Relaxed crystal structures

Ca4As2S (I-42d), relaxed in r2SCAN:
{"group": "I-42d", "cell": {"a": 8.803, "c": 8.877}, "sites": [["Ca", "16e", 0.0694, 0.1849, 0.3102], ["As", "8d", 0.3679, 0.25, 0.125], ["S", "4a", 0, 0, 0]]}
